Relaxed structures from a DFT study of antisite disorder in LiAl (Fd-3m); long-range order parameter 0.00, where 1 is ordered and 0 random

They can include metastable forms, forms that only their symmetry keeps from distorting, and reference structures, such as a clean host or a free molecule. Many lattices were held, and may come from another functional. Learned potentials proposed many of the starting structures, and made any amorphous part.

A periodic cell (96 Al and 96 Li atoms), relaxed in PBEsol with the lattice free:
192
Lattice="10.4558 9.2819 -0.0647 -11.0125 9.8746 -5.7272 -7.378 6.5032 11.3821" pbc="T T T"
Li -2.144 14.465 -4.367
Al -9.565 8.571 -4.297
Li -5.326 10.929 -4.327
Al -9.255 11.416 -4.299
Al -6.194 14.824 -4.332
Li -1.834 17.249 -4.301
Li -3.751 18.861 -3.014
Li -7.725 6.974 -2.89
Al -3.429 9.358 -2.896
Al -7.468 9.77 -2.888
Li -11.419 10.321 -2.897
Li -7.149 12.56 -2.88
Li -0.342 12.8 -2.937
Al -11.123 13.028 -2.86
Li -4.345 13.191 -2.895
Al -4.094 15.992 -2.921
Al -3.721 6.458 -2.821
Li -0.69 9.912 -2.806
Al -0.028 15.608 -2.841
Al -2.843 21.094 -1.569
Al -5.585 8.167 -1.505
Li -9.599 8.593 -1.492
Al 5.34 10.63 -1.486
Al -5.277 10.989 -1.473
Li 1.469 11.117 -1.466
Al -9.274 11.417 -1.461
Al -2.501 11.602 -1.461
Al 1.795 14.001 -1.496
Al -2.215 14.394 -1.544
Li -6.22 14.784 -1.477
Li -1.924 17.181 -1.491
Li -5.842 17.695 -1.457
Al -1.907 4.841 -1.42
Al -5.954 5.333 -1.403
Al -1.605 7.675 -1.414
Al 1.114 8.236 -1.425
Al -8.999 14.187 -1.439
Li 2.98 6.601 -0.068
Li 7.198 9.122 -0.1
Li -3.477 9.326 -0.088
Al -7.422 9.759 -0.052
Al 3.574 12.323 -0.082
Li -0.375 12.766 -0.053
Li 6.341 12.886 -0.068
Al -4.369 13.205 -0.057
Al -0.082 15.617 -0.09
Al -10.825 15.865 -0.081
Al -4.044 16.062 -0.112
Li -3.73 18.89 -0.127
Li -0.401 0.392 -0.009
Al -0.156 3.184 0.037
Al 0.149 5.991 0.024
Li -3.802 6.438 -0.009
Li -7.729 6.947 -0.02
Li 3.287 9.46 -0.006
Al -0.727 9.903 -0.005
Li -11.439 10.26 -0.047
Li -7.131 12.574 -0.021
Li -11.133 13.049 -0.019
Li -8.088 16.414 0.007
Li 5.102 7.765 1.331
Li 1.765 13.934 1.317
Al -2.197 14.416 1.286
Al 4.528 14.502 1.347
Al -6.162 14.826 1.322
Al -1.866 17.254 1.291
Li -5.567 20.466 1.348
Li -1.672 7.657 1.449
Li -5.632 8.04 1.419
Li 1.104 8.241 1.372
Li -9.584 8.584 1.367
Al 5.366 10.636 1.378
Al -5.323 10.893 1.38
Li 1.412 11.054 1.442
Al 8.15 11.237 1.352
Al -9.27 11.407 1.382
Al -2.579 11.532 1.378
Li -13.25 11.972 1.403
Al -8.917 14.198 1.382
Al -12.932 14.71 1.361
Al -5.902 17.562 1.37
Li -9.905 18.117 1.382
Li 2.037 4.359 1.462
Li -1.989 4.752 1.464
Li -0.098 15.525 2.691
Li -10.737 15.844 2.729
Al -3.974 16.018 2.707
Al -7.371 22.093 2.685
Li -3.539 9.255 2.82
Al 3.31 9.436 2.828
Al -7.463 9.684 2.808
Al -0.762 9.907 2.811
Li -11.419 10.27 2.785
Li 3.578 12.291 2.789
Al -7.121 12.522 2.818
Al -0.42 12.726 2.773
Al 6.329 12.865 2.767
Al -11.086 13.024 2.823
Al -4.373 13.208 2.763
Al -15.092 13.475 2.801
Li 2.733 16.123 2.813
Al -14.74 16.296 2.792
Al -8.061 16.489 2.78
Li -3.747 18.795 2.789
Li -7.682 19.273 2.779
Li 0.135 5.897 2.888
Al -3.78 6.437 2.904
Li 2.997 6.588 2.86
Li -6.201 14.819 4.104
Li -1.893 17.176 4.098
Al -9.526 20.989 4.141
Li 1.109 8.326 4.237
Al 5.45 10.648 4.152
Al -5.314 10.87 4.237
Al 1.377 11.091 4.212
Al -9.268 11.327 4.244
Al -2.558 11.548 4.237
Al 1.667 13.913 4.19
Al -8.931 14.192 4.216
Li -2.235 14.323 4.164
Li -13.003 14.603 4.235
Al 4.455 14.561 4.235
Li -12.616 17.565 4.173
Li -5.843 17.669 4.159
Al -9.839 18.196 4.216
Al -5.632 20.534 4.168
Al -2.854 21.067 4.151
Al -1.964 4.754 4.275
Al -1.591 7.648 4.256
Al -5.654 8.023 4.301
Li -9.562 8.527 4.258
Li -16.852 15.109 4.266
Li -7.972 16.457 5.544
Li -11.765 19.76 5.534
Li -3.462 9.257 5.627
Li 3.385 9.483 5.571
Li 3.597 12.304 5.573
Li -7.205 12.483 5.634
Al -0.451 12.787 5.638
Li -4.405 13.084 5.613
Al -0.118 15.61 5.585
Li -4.082 16.039 5.607
Al -14.741 16.333 5.649
Al -7.69 19.28 5.585
Li -7.391 22.125 5.609
Li -4.103 3.624 5.664
Al -3.755 6.464 5.684
Al -7.497 9.678 5.732
Al -0.683 9.948 5.666
Li -11.43 10.196 5.685
Li -11.097 12.97 5.657
Al -15.055 13.442 5.665
Li -10.792 15.868 5.653
Li 2.681 16.168 5.693
Li -3.814 18.977 5.655
Al -14.507 19.128 5.687
Li 1.418 11.115 7.02
Li 1.731 13.905 7.013
Al -5.885 17.617 7.032
Al 0.817 17.8 7.036
Li -9.781 18.027 7.044
Al -5.912 5.246 7.136
Al -1.616 7.64 7.071
Al -5.595 8.047 7.134
Li -5.352 10.907 7.074
Al -9.31 11.311 7.12
Li -2.497 11.543 7.063
Li -13.244 11.875 7.124
Li -9.033 14.2 7.095
Li -2.242 14.357 7.066
Al -12.93 14.673 7.116
Li -6.188 14.833 7.142
Li -1.93 17.203 7.09
Li -5.663 20.481 7.067
Li -7.519 9.649 8.544
Al -0.688 9.891 8.461
Al -0.393 12.705 8.466
Al -4.425 13.197 8.477
Li -0.077 15.561 8.503
Al -4.144 15.953 8.507
Al -3.755 18.817 8.455
Li -1.021 19.454 8.496
Li -7.741 6.931 8.55
Li -3.468 9.21 8.578
Li -7.195 12.571 8.564
Li 1.807 13.783 9.839
Al -2.26 14.31 9.841
Li -2.57 11.541 9.877
Al 0.797 17.802 9.861
Al -5.592 8.103 10.006
Li -5.351 10.875 9.995
Li -0.423 12.707 11.329

A periodic cell (96 Al and 96 Li atoms), relaxed in PBEsol with the lattice free:
192
Lattice="-0.2723 -11.3801 6.7336 -13.2717 -0.0432 -6.2766 7.1949 -5.6799 -13.7149" pbc="T T T"
Li -5.936 -8.542 -16.951
Al -5.898 -5.735 -16.904
Li -3.165 -8.583 -16.454
Li -3.178 -5.67 -16.444
Al -0.97 -7.083 -15.449
Al -7.676 -7.074 -15.176
Al -7.674 -4.304 -15.156
Al 1.862 -7.127 -14.941
Al -4.907 -7.112 -14.773
Li -4.858 -12.808 -14.673
Li -4.904 -9.942 -14.702
Al -4.861 -4.283 -14.669
Al 4.096 -5.772 -13.91
Li -2.682 -11.359 -13.709
Al -2.713 -8.542 -13.689
Al -2.69 -5.757 -13.636
Li 6.929 -5.709 -13.414
Li 0.172 -11.288 -13.199
Al 0.13 -8.543 -13.217
Al 0.132 -5.737 -13.183
Al -6.61 -8.557 -12.99
Li -6.561 -5.702 -12.957
Al -6.656 -14.207 -12.946
Al -6.614 -11.39 -12.944
Li 2.386 -9.892 -12.157
Li 2.35 -7.122 -12.184
Al -4.415 -15.625 -11.951
Al -4.396 -9.967 -11.955
Li -4.421 -12.821 -11.914
Li -4.455 -7.114 -11.926
Al -4.403 -4.246 -11.884
Al 5.148 -9.95 -11.658
Li 5.186 -7.14 -11.722
Li -1.591 -12.844 -11.53
Al -1.61 -7.163 -11.468
Li -1.649 -4.34 -11.474
Li -1.68 -15.626 -11.363
Al -1.599 -9.966 -11.447
Li -8.236 -7.151 -11.256
Al -8.366 -10.012 -11.209
Al -8.365 -4.279 -11.202
Al 0.678 -14.309 -10.391
Al 0.664 -8.572 -10.38
Al 0.603 -5.725 -10.38
Li 0.523 -11.386 -10.346
Li -6.174 -14.329 -10.191
Li -6.146 -11.367 -10.164
Li -6.125 -8.584 -10.158
Al -6.139 -2.886 -10.198
Al -6.127 -5.698 -10.138
Li 3.453 -11.403 -9.955
Al 3.445 -14.195 -9.921
Li 3.419 -8.566 -9.885
Li 3.364 -5.642 -9.889
Al -3.37 -8.556 -9.75
Al -3.462 -14.257 -9.71
Li -3.363 -11.358 -9.719
Al -3.306 -5.712 -9.711
Li -3.317 -2.855 -9.691
Li -10.076 -5.657 -9.509
Al -10.101 -2.82 -9.478
Al 5.602 -12.762 -8.88
Al 5.584 -9.925 -8.88
Li -1.252 -12.867 -8.703
Al -1.18 -9.974 -8.691
Al -1.118 -4.287 -8.679
Al -1.248 -15.636 -8.646
Al -1.088 -7.18 -8.636
Li -7.888 -12.852 -8.392
Al -7.827 -10.031 -8.387
Li -7.895 -4.272 -8.431
Li -7.835 -7.16 -8.35
Li 1.659 -12.913 -8.245
Li 1.639 -9.879 -8.153
Al 1.687 -7.058 -8.175
Li 1.663 -4.276 -8.215
Al 1.609 -15.683 -8.144
Al -5.077 -7.09 -7.97
Al -5.125 -4.256 -7.966
Li -5.05 -12.822 -7.926
Al -5.122 -9.977 -7.879
Al -11.823 -1.477 -7.755
Li 3.865 -14.283 -7.151
Li 3.87 -11.331 -7.145
Al 3.865 -8.501 -7.141
Li 3.906 -5.673 -7.125
Li -2.911 -8.558 -7.013
Al -2.867 -5.717 -6.962
Al -2.907 -14.209 -6.885
Al -2.882 -11.361 -6.936
Li -2.925 -2.895 -6.928
Al -9.707 -14.266 -6.7
Li -9.605 -11.408 -6.658
Al -9.564 -5.746 -6.713
Al -9.577 -2.843 -6.704
Al -9.566 -8.586 -6.645
Li -0.046 -2.84 -6.57
Li -0.161 -14.322 -6.506
Li -0.066 -8.504 -6.458
Al -0.068 -5.683 -6.478
Li -0.083 -11.327 -6.444
Al -6.819 -2.83 -6.255
Al -6.917 -14.264 -6.225
Al -6.866 -11.469 -6.162
Al -6.806 -8.563 -6.196
Al -6.82 -5.662 -6.186
Li 2.057 -15.69 -5.404
Li 2.128 -12.774 -5.357
Al 2.156 -9.961 -5.367
Li 2.114 -7.16 -5.419
Li 2.154 -4.255 -5.374
Li -4.608 -7.125 -5.159
Li -4.628 -4.301 -5.174
Li -4.643 -12.82 -5.139
Li -4.646 -10.03 -5.135
Al -4.707 -1.445 -5.137
Li -11.352 -9.98 -4.967
Al -11.297 -7.109 -4.975
Al -11.267 -4.315 -5.004
Li -11.37 -1.439 -5.035
Li 4.888 -15.66 -4.942
Al 4.931 -12.82 -4.93
Li -1.853 -12.717 -4.705
Li -1.829 -7.151 -4.749
Li -1.855 -4.442 -4.698
Li -1.903 -9.975 -4.629
Li -1.843 -1.396 -4.647
Al -8.705 -12.83 -4.493
Al -8.555 -9.989 -4.467
Li -8.541 -7.1 -4.494
Li -8.538 -4.308 -4.519
Li -8.51 -1.494 -4.484
Al 0.433 -8.596 -3.681
Al 0.378 -5.782 -3.743
Li 0.433 -2.846 -3.681
Li 0.349 -14.231 -3.594
Al 0.431 -11.373 -3.637
Al -6.366 -11.466 -3.423
Al -6.363 -8.5 -3.422
Al -6.328 -5.696 -3.396
Li -6.341 -2.814 -3.39
Al 3.193 -14.212 -3.197
Li 3.212 -11.426 -3.197
Li 3.229 -8.639 -3.153
Li -13.138 -5.733 -3.244
Al -3.626 -8.565 -2.952
Al -3.603 -11.373 -2.87
Al -3.588 -5.733 -2.941
Li -3.536 -2.894 -2.948
Li -10.382 -11.375 -2.796
Li -10.294 -8.511 -2.753
Al -10.395 -5.698 -2.8
Li -1.319 -9.977 -1.969
Li -1.387 -7.134 -2.046
Al -1.344 -4.355 -1.999
Al -1.388 -12.784 -1.915
Al -1.321 -1.516 -1.907
Li -8.164 -12.829 -1.759
Li -8.119 -4.214 -1.76
Al -8.093 -9.96 -1.729
Li -8.138 -7.103 -1.746
Al 1.427 -12.763 -1.502
Li 1.531 -7.148 -1.504
Li 1.449 -4.29 -1.522
Li 1.417 -9.973 -1.407
Li -5.309 -7.096 -1.269
Li -5.384 -12.835 -1.235
Al -5.324 -9.937 -1.232
Al -5.31 -4.261 -1.206
Li -12.133 -10.016 -0.956
Li -3.129 -8.568 -0.188
Li -3.12 -5.672 -0.17
Al -3.062 -2.867 -0.178
Li -3.126 -11.444 -0.124
Li -9.946 -11.381 0.034
Al -9.81 -8.604 0.004
Al -0.367 -11.367 0.317
Li -0.305 -5.703 0.296
Al -0.24 -2.956 0.292
Li -0.309 -8.517 0.368
Li -7.085 -11.381 0.48
Li -7.038 -8.608 0.529
Al 1.817 -12.787 1.266
Al -4.826 -10.047 1.544
Li -4.852 -7.214 1.675
Al -2.079 -9.913 2.02
Al -2.065 -7.122 2.014
Al 0.096 -11.346 3.117
Li 0.123 -8.507 3.07
Al -6.628 -11.386 3.326
Li -3.856 -11.397 3.794
Al -1.628 -9.995 4.868

A periodic cell (96 Al and 96 Li atoms), relaxed in PBEsol with the lattice free:
192
Lattice="10.1931 10.4842 -0.025 -6.3183 10.0325 -8.6995 -6.4536 6.6129 11.6112" pbc="T T T"
Li -1.63 14.992 -7.269
Li 1.807 18.459 -7.32
Li -4.9 11.442 -7.217
Li 0.612 13.91 -5.875
Al -2.798 10.308 -5.779
Al -3.278 13.265 -5.803
Al 0.165 16.771 -5.833
Li 4.044 17.311 -5.766
Li 3.654 20.21 -5.822
Li -2.654 17.217 -5.694
Al 1.692 11.726 -4.48
Al -1.609 8.219 -4.405
Al -4.88 11.48 -4.359
Al -1.056 12.137 -4.408
Li -1.555 14.963 -4.385
Al 2.384 15.643 -4.446
Li -4.434 8.699 -4.253
Li -7.6 11.894 -4.348
Al 5.224 15.225 -4.341
Al -4.282 15.454 -4.308
Li 1.872 18.435 -4.271
Al -0.881 18.937 -4.305
Al 0.588 7.253 -3.053
Al 3.506 13.478 -3.057
Li -3.41 6.545 -2.981
Al 0.119 9.997 -3.003
Li -2.695 10.399 -2.97
Li 3.946 10.738 -2.979
Al -3.191 13.205 -2.96
Al 0.704 13.922 -3.048
Al 0.146 16.676 -3.004
Al 0.81 20.687 -2.961
Al -6.609 9.731 -2.933
Al -5.997 13.693 -2.939
Li 7.371 14.106 -2.948
Al -2.649 17.25 -2.867
Al 4.058 17.389 -2.946
Li 0.398 23.491 -2.912
Al -6.417 16.518 -2.791
Al -3.02 20.117 -2.791
Li 2.203 8.921 -1.699
Li -1.618 8.316 -1.625
Li 1.79 11.827 -1.608
Li -1.031 12.144 -1.599
Al -1.532 15.018 -1.572
Al 5.194 15.228 -1.597
Li 2.36 15.615 -1.571
Al 1.874 5.258 -1.479
Li -1.043 5.408 -1.525
Al -4.494 8.681 -1.473
Li 5.316 8.88 -1.458
Al -4.785 11.49 -1.468
Al -7.614 11.944 -1.472
Li 5.522 12.308 -1.458
Al 1.884 18.458 -1.499
Al 8.739 12.162 -1.414
Li -8.061 14.755 -1.396
Al -4.29 15.426 -1.429
Al -0.888 18.951 -1.449
Al -1.363 21.836 -1.431
Al -4.8 18.25 -1.314
Al 0.438 7.246 -0.252
Al 0.307 10.061 -0.153
Li 3.501 13.476 -0.196
Al 0.536 13.909 -0.178
Li -3.258 6.545 -0.128
Al -6.597 9.771 -0.065
Li -3.15 13.307 -0.059
Al -5.932 13.688 -0.051
Al 0.217 16.739 -0.111
Li 4.019 17.288 -0.099
Al 0.804 20.705 -0.105
Al 0.245 3.472 -0.009
Li 3.477 7.204 -0.008
Li -2.765 10.26 0.007
Al 3.468 10.372 0.044
Li 7.302 14.034 -0.048
Li -2.56 17.204 -0.012
Li -3 20.044 0.002
Li 0.371 23.485 0.018
Al 2.97 3.214 0.053
Li 6.4 6.724 0.067
Li 6.998 10.6 0.053
Al -6.469 16.488 0.12
Al -9.256 16.886 0.061
Al -5.798 20.479 0.079
Al -1.236 5.347 1.297
Li -4.65 8.567 1.341
Li -1.115 11.934 1.299
Li 5.262 15.225 1.282
Al 1.993 18.477 1.346
Al -1.324 1.722 1.409
Al 1.852 5.461 1.419
Al -4.799 11.571 1.37
Li -7.642 11.942 1.394
Li 2.067 15.388 1.427
Al -0.82 18.921 1.406
Li -1.262 21.858 1.403
Li -1.354 8.436 1.455
Al 5.268 8.947 1.534
Li 1.855 12.074 1.484
Li -8.127 14.776 1.508
Li -10.923 15.132 1.469
Li -1.409 15.057 1.463
Li -4.228 15.419 1.459
Li -4.772 18.276 1.476
Li -7.565 18.678 1.523
Li -4.161 22.295 1.474
Li 1.764 8.508 1.62
Al 4.988 11.926 1.598
Li -3.166 6.718 2.795
Li -6.444 9.831 2.835
Li 6.837 13.566 2.843
Al 3.835 17.012 2.788
Li 0.85 20.714 2.786
Al 0.265 3.622 2.884
Al -3.095 10.118 2.934
Li 7.071 10.681 2.944
Al -2.938 13.194 2.871
Li -5.881 13.681 2.85
Li 0.274 16.855 2.887
Al -2.552 17.286 2.907
Li -3.017 20.039 2.937
Al -5.794 20.532 2.912
Al -2.886 26.672 2.889
Li 0.296 10.343 2.999
Al -9.76 13.042 2.993
Al -6.382 16.427 2.962
Li -9.185 16.923 2.964
Al -2.404 23.94 2.956
Al 0.065 6.747 3.118
Al 3.31 10.136 3.05
Al 0.069 13.446 3.115
Li 3.763 13.918 3.078
Li 2.016 18.597 4.207
Li -1.746 4.892 4.282
Li -4.787 11.678 4.332
Al -7.635 11.988 4.337
Li -10.892 15.211 4.288
Al -4.157 15.401 4.26
Al -4.794 18.274 4.271
Al -0.807 19.007 4.292
Al -4.183 22.316 4.312
Al 5.002 11.851 4.404
Al -8.103 14.757 4.369
Li 1.784 15.173 4.398
Al -1.345 15.256 4.443
Al 5.54 15.605 4.416
Li -7.577 18.776 4.352
Li -1.334 21.831 4.375
Li -4.88 8.089 4.453
Al 1.554 8.443 4.537
Li -1.317 8.625 4.472
Li 2.085 12.206 4.508
Li -1.566 11.512 4.574
Li -6.427 16.584 5.737
Li -2.538 17.355 5.702
Li 0.85 20.776 5.701
Al -3.403 9.797 5.832
Li -9.766 13.086 5.812
Li -2.919 13.444 5.802
Li -5.931 13.768 5.753
Li 3.448 16.818 5.757
Al 0.408 17.071 5.812
Li -3.003 20.132 5.758
Li -2.938 6.853 5.911
Li -6.323 10.011 5.893
Al -0.035 13.242 5.941
Al 3.895 13.94 5.852
Al 0.469 10.451 5.985
Li -4.152 15.579 7.099
Li -7.54 12.069 7.227
Al -1.194 15.351 7.224
Al -0.799 19.087 7.164
Li -4.708 5.206 7.334
Al -5.048 7.967 7.301
Al 2.157 12.218 7.337
Li 1.676 15.006 7.294
Li 2.243 18.738 7.309
Li -1.247 8.633 7.363
Al -1.744 11.364 7.358
Li -4.573 11.732 7.362
Li -2.892 13.577 8.635
Li -0.042 13.25 8.729
Al 3.818 13.951 8.736
Al 0.515 17.125 8.651
Al -3.438 9.612 8.797
Al -6.261 9.983 8.776
Al 3.355 16.701 8.767
Li -1.773 11.423 10.149
Li -5.096 7.877 10.232
Al 1.663 15.028 10.192
